Crystal record: H4CrO2Br2 (C2/m)

H4CrO2Br2 was derived from H4FeO2Br2 (C2/m; itself a constructed crystal) by replacing Fe by Cr.

How was it computed?
We optimised the atoms and lattice with plane-wave PBEsol in our DFT code, keeping the symmetry. For comparison we relaxed it with the hybrid HSE06 (VASP).

Computing times, on virtual CPUs of a shared AMD EPYC server
Method | k-points | One run
PBEsol (our DFT code) | 5×5×8 | 60 s on 1 CPU
HSE06 (VASP) | 3×3×4 | not given
PBEsol+DMFT (w2dynamics) | 10×6×6 | not given
One run is the wall time to compute the 9-atom cell from scratch, at fixed geometry with those k-points, plus any analysis of its bands, orbitals and charges, which differs between methods. Semilocal runs correct the energies, forces and stresses of HSE06 (VASP) for a coarse k-mesh, and a single run's time leaves them out. DMFT's k-points and times are for primitive cells, which can have fewer atoms, and one run covers its bands and all the iterations of its loop.

The cell's proportions changed by 37% as it relaxed. The formation energy's elemental references include the Br2 molecule. The HSE06 k-mesh is coarse, which can put its gap about 0.1 eV off. Bulk H4CrO2Br2 was computed with parallel spins. At its relaxed geometry under PBEsol, the lower of two antiparallel starts ends within 15 meV per magnetic atom, so the true order is left open.

Where are the atoms?
The crystal is monoclinic (C2/m). Its primitive cell in extended XYZ format, in Å:
9
Lattice="4.6733 -4.2104 -0.3913 4.6733 4.2104 -0.3913 -1.4687 0 3.703" pbc="T T T"
H 5.346 -1.636 0.049
H 2.532 1.636 2.871
H 2.532 -1.636 2.871
H 5.346 1.636 0.049
O 4.673 -2.218 -0.391
O 4.673 2.218 -0.391
Cr 0 0 0
Br 1.126 0 2.257
Br 6.752 0 0.663

What does the calculation predict?
Method | Band gap (eV) | Formation energy (eV/atom) | Spin moment per atom (μB) | Volume per atom (Å³)
PBEsol | 0.58 | −0.974 | 0.44 | 15.65
HSE06 | 3.22 | −1.152 | 0.44 | 16.36

In PBEsol the valence edge is mainly Cr d and Br p; the conduction edge is mainly Cr d. r2SCAN in our DFT code has no result, as it relaxes the crystal to another structure. The hybrid HISS in our DFT code has no result, as it relaxes the crystal to another structure. Dynamical mean-field theory (PBEsol+DMFT in w2dynamics; U = 5.7 eV and J = 0.7 eV on Cr d; a static U of 3 eV on Br p and 8 eV on O p) describes the paramagnet at 600 K. Such results depend on U and J, and a gap is typically 0.6 eV off. The paramagnet is an insulator, whose states are 69% Cr d just below the gap and 77% just above. It has a gap of about 2.8 eV and unscreened d moments of up to 3.9 μB.

What is known of its stability?
At 0 K, PBEsol finds it unstable against strain.